Relaxed structures from a DFT study of these cases:
- a parallel bilayer of WS2 in AbA BcB stacking; at -4% biaxial strain, sites lettered from the bottom, anions in capitals
- a parallel bilayer of WS2 midway between AbA BcB and AbA CaC stacking; at -4% biaxial strain, sites lettered from the bottom, anions in capitals
- a parallel bilayer of WS2 in AbA AbA stacking; at -4% biaxial strain, sites lettered from the bottom, anions in capitals
- a parallel bilayer of WS2 sliding from AbA BcB to AbA CaC stacking; at -4% biaxial strain, sites lettered from the bottom, anions in capitals
- a parallel bilayer of WS2 with its upper layer shifted 1/6 of the cell's long diagonal from AbA AbA stacking; at -4% biaxial strain, sites lettered from the bottom, anions in capitals
- a parallel bilayer of WS2 with its upper layer shifted 5/12 of the cell's long diagonal from AbA AbA stacking; at -4% biaxial strain, sites lettered from the bottom, anions in capitals

They can include metastable forms, forms that only their symmetry keeps from distorting, and reference structures, such as a clean host or a free molecule. Many lattices were held, and may come from another functional.

A free-standing sheet (4 S and 2 W atoms), relaxed in r2SCAN+rVV10:
6
Lattice="2.6382 -1.5232 0 2.6382 1.5232 0 0 0 24" pbc="T T F"
S 0 0 6.925
W 1.759 0 8.536
S 0 0 10.147
S 0 0 13.853
W 1.759 0 15.464
S 0 0 17.075

A free-standing sheet (4 S and 2 W atoms), relaxed in r2SCAN+rVV10 with the layers' lateral shift held:
6
Lattice="2.6382 -1.5232 0 2.6382 1.5232 0 0 0 24" pbc="T T F"
S 0.002 0 7.034
W 1.759 0 8.645
S 5.274 0 10.256
S 0.881 0 13.744
W 2.638 0 15.355
S 0.878 0 16.966

A free-standing sheet (4 S and 2 W atoms), relaxed in r2SCAN+rVV10:
6
Lattice="2.6382 -1.5232 0 2.6382 1.5232 0 0 0 24" pbc="T T F"
S 0 0 7.184
W 1.759 0 8.795
S 0 0 10.406
S 1.759 0 13.594
W 3.518 0 15.205
S 1.759 0 16.816

A free-standing sheet (4 S and 2 W atoms), relaxed in r2SCAN+rVV10 with the layers' lateral shift held:
6
Lattice="2.6382 -1.5232 0 2.6382 1.5232 0 0 0 24" pbc="T T F"
S 5.275 0 7.158
W 1.759 0 8.769
S 0.001 0 10.38
S 2.198 0 13.62
W 3.958 0 15.231
S 2.199 0 16.842

A free-standing sheet (4 S and 2 W atoms), relaxed in r2SCAN+rVV10 with the layers' lateral shift held:
6
Lattice="2.6382 -1.5232 0 2.6382 1.5232 0 0 0 24" pbc="T T F"
S 0 0 7.137
W 1.759 0 8.748
S 0 0 10.359
S 2.638 0 13.641
W 4.397 0 15.252
S 2.638 0 16.863

A free-standing sheet (2 S and 1 W atoms), relaxed in r2SCAN+rVV10:
3
Lattice="2.6382 -1.5232 0 2.6382 1.5232 0 0 0 24" pbc="T T F"
S 0 0 10.389
W 1.759 0 12
S 0 0 13.611

A free-standing sheet (2 S and 1 W atoms), relaxed in r2SCAN+rVV10:
3
Lattice="2.6198 -1.5232 0 2.6198 1.5232 0 0 0 18" pbc="T T F"
S 5.239 0 7.385
W 1.748 0 9
S 5.239 0 10.615

A free-standing sheet (2 S and 1 W atoms), relaxed in r2SCAN+rVV10:
3
Lattice="2.6567 -1.5232 0 2.6567 1.5232 0 0 0 18" pbc="T T F"
S 0.001 0 7.393
W 1.77 0 9
S 0.001 0 10.607

A free-standing sheet (4 S and 2 W atoms), relaxed in rev-vdW-DF2:
6
Lattice="2.6356 -1.5217 0 2.6356 1.5217 0 0 0 24" pbc="T T F"
S 0 0 6.927
W 1.757 0 8.553
S 0 0 10.181
S 0 0 13.819
W 1.757 0 15.447
S 0 0 17.073

A free-standing sheet (4 S and 2 W atoms), relaxed in rev-vdW-DF2 with the layers' lateral shift held:
6
Lattice="2.6356 -1.5217 0 2.6356 1.5217 0 0 0 24" pbc="T T F"
S 0.002 0 7.033
W 1.757 0 8.659
S 5.269 0 10.287
S 0.881 0 13.713
W 2.635 0 15.341
S 0.877 0 16.967

A free-standing sheet (4 S and 2 W atoms), relaxed in rev-vdW-DF2:
6
Lattice="2.6356 -1.5217 0 2.6356 1.5217 0 0 0 24" pbc="T T F"
S 0 0 7.196
W 1.757 0 8.822
S 0 0 10.449
S 1.757 0 13.551
W 3.514 0 15.178
S 1.757 0 16.804

A free-standing sheet (4 S and 2 W atoms), relaxed in rev-vdW-DF2 with the layers' lateral shift held:
6
Lattice="2.6356 -1.5217 0 2.6356 1.5217 0 0 0 24" pbc="T T F"
S 5.27 0 7.165
W 1.757 0 8.791
S 0.001 0 10.418
S 2.196 0 13.582
W 3.954 0 15.209
S 2.197 0 16.835

A free-standing sheet (4 S and 2 W atoms), relaxed in rev-vdW-DF2 with the layers' lateral shift held:
6
Lattice="2.6356 -1.5217 0 2.6356 1.5217 0 0 0 24" pbc="T T F"
S 0 0 7.141
W 1.757 0 8.767
S 0 0 10.394
S 2.636 0 13.606
W 4.393 0 15.233
S 2.635 0 16.859

A free-standing sheet (2 S and 1 W atoms), relaxed in rev-vdW-DF2:
3
Lattice="2.6356 -1.5217 0 2.6356 1.5217 0 0 0 24" pbc="T T F"
S 0 0 10.374
W 1.757 0 12
S 0 0 13.626

A free-standing sheet (2 S and 1 W atoms), relaxed in rev-vdW-DF2:
3
Lattice="2.6172 -1.5217 0 2.6172 1.5217 0 0 0 18" pbc="T T F"
S 5.234 0 7.37
W 1.746 0 9
S 5.234 0 10.63

A free-standing sheet (2 S and 1 W atoms), relaxed in rev-vdW-DF2:
3
Lattice="2.6541 -1.5217 0 2.6541 1.5217 0 0 0 18" pbc="T T F"
S 0.001 0 7.378
W 1.768 0 9
S 0.001 0 10.622

A free-standing sheet (4 S and 2 W atoms), relaxed in optB86b-vdW:
6
Lattice="2.6341 -1.5208 0 2.6341 1.5208 0 0 0 24" pbc="T T F"
S 0 0 6.922
W 1.756 0 8.549
S 0 0 10.177
S 0 0 13.823
W 1.756 0 15.451
S 0 0 17.078

A free-standing sheet (4 S and 2 W atoms), relaxed in optB86b-vdW with the layers' lateral shift held:
6
Lattice="2.6341 -1.5208 0 2.6341 1.5208 0 0 0 24" pbc="T T F"
S 0.002 0 7.026
W 1.756 0 8.653
S 5.266 0 10.281
S 0.88 0 13.719
W 2.634 0 15.347
S 0.876 0 16.974

A free-standing sheet (4 S and 2 W atoms), relaxed in optB86b-vdW:
6
Lattice="2.6341 -1.5208 0 2.6341 1.5208 0 0 0 24" pbc="T T F"
S 0 0 7.183
W 1.756 0 8.81
S 0 0 10.438
S 1.756 0 13.562
W 3.512 0 15.19
S 1.756 0 16.817

A free-standing sheet (4 S and 2 W atoms), relaxed in optB86b-vdW with the layers' lateral shift held:
6
Lattice="2.6341 -1.5208 0 2.6341 1.5208 0 0 0 24" pbc="T T F"
S 5.267 0 7.153
W 1.756 0 8.779
S 0.001 0 10.408
S 2.194 0 13.593
W 3.951 0 15.22
S 2.196 0 16.847

A free-standing sheet (4 S and 2 W atoms), relaxed in optB86b-vdW with the layers' lateral shift held:
6
Lattice="2.6341 -1.5208 0 2.6341 1.5208 0 0 0 24" pbc="T T F"
S 0 0 7.134
W 1.756 0 8.76
S 0 0 10.388
S 2.634 0 13.612
W 4.39 0 15.24
S 2.634 0 16.866

A free-standing sheet (2 S and 1 W atoms), relaxed in optB86b-vdW:
3
Lattice="2.6341 -1.5208 0 2.6341 1.5208 0 0 0 24" pbc="T T F"
S 0 0 10.373
W 1.756 0 12
S 0 0 13.627

A free-standing sheet (2 S and 1 W atoms), relaxed in optB86b-vdW:
3
Lattice="2.6157 -1.5208 0 2.6157 1.5208 0 0 0 18" pbc="T T F"
S 5.231 0 7.369
W 1.745 0 9
S 5.231 0 10.631

A free-standing sheet (2 S and 1 W atoms), relaxed in optB86b-vdW:
3
Lattice="2.6526 -1.5208 0 2.6526 1.5208 0 0 0 18" pbc="T T F"
S 0.001 0 7.377
W 1.767 0 9
S 0.001 0 10.623

A free-standing sheet (4 S and 2 W atoms), relaxed in LDA:
6
Lattice="2.603 -1.5028 0 2.603 1.5028 0 0 0 24" pbc="T T F"
S 0 0 6.932
W 1.735 0 8.545
S 0 0 10.16
S 0 0 13.84
W 1.735 0 15.455
S 0 0 17.068

A free-standing sheet (4 S and 2 W atoms), relaxed in LDA with the layers' lateral shift held:
6
Lattice="2.603 -1.5028 0 2.603 1.5028 0 0 0 24" pbc="T T F"
S 0.002 0 7.06
W 1.735 0 8.674
S 5.204 0 10.289
S 0.869 0 13.711
W 2.603 0 15.326
S 0.866 0 16.94

A free-standing sheet (4 S and 2 W atoms), relaxed in LDA:
6
Lattice="2.603 -1.5028 0 2.603 1.5028 0 0 0 24" pbc="T T F"
S 0 0 7.268
W 1.735 0 8.882
S 0 0 10.498
S 1.735 0 13.503
W 3.471 0 15.118
S 1.735 0 16.732

A free-standing sheet (4 S and 2 W atoms), relaxed in LDA with the layers' lateral shift held:
6
Lattice="2.603 -1.5028 0 2.603 1.5028 0 0 0 24" pbc="T T F"
S 5.205 0 7.229
W 1.735 0 8.843
S 0.001 0 10.458
S 2.169 0 13.542
W 3.904 0 15.157
S 2.17 0 16.771

A free-standing sheet (4 S and 2 W atoms), relaxed in LDA with the layers' lateral shift held:
6
Lattice="2.603 -1.5028 0 2.603 1.5028 0 0 0 24" pbc="T T F"
S 0 0 7.2
W 1.735 0 8.814
S 0 0 10.429
S 2.603 0 13.571
W 4.338 0 15.186
S 2.603 0 16.8

A free-standing sheet (2 S and 1 W atoms), relaxed in LDA:
3
Lattice="2.603 -1.5028 0 2.603 1.5028 0 0 0 24" pbc="T T F"
S 0 0 10.386
W 1.735 0 12
S 0 0 13.614

A free-standing sheet (2 S and 1 W atoms), relaxed in LDA:
3
Lattice="2.5847 -1.5028 0 2.5847 1.5028 0 0 0 18" pbc="T T F"
S 5.169 0 7.382
W 1.725 0 9
S 5.169 0 10.618

A free-standing sheet (2 S and 1 W atoms), relaxed in LDA:
3
Lattice="2.6212 -1.5028 0 2.6212 1.5028 0 0 0 18" pbc="T T F"
S 0.001 0 7.39
W 1.746 0 9
S 0.001 0 10.61

A free-standing sheet (4 S and 2 W atoms), relaxed in r2SCAN+rVV10 with the layers' lateral shift held:
6
Lattice="2.6382 -1.5232 0 2.6382 1.5232 0 0 0 24" pbc="T T F"
S 2.638 1.521 7.092
W 1.759 0 8.703
S 2.638 -1.521 10.314
S 2.638 0.379 13.686
W 4.397 0.381 15.297
S 2.638 0.383 16.908
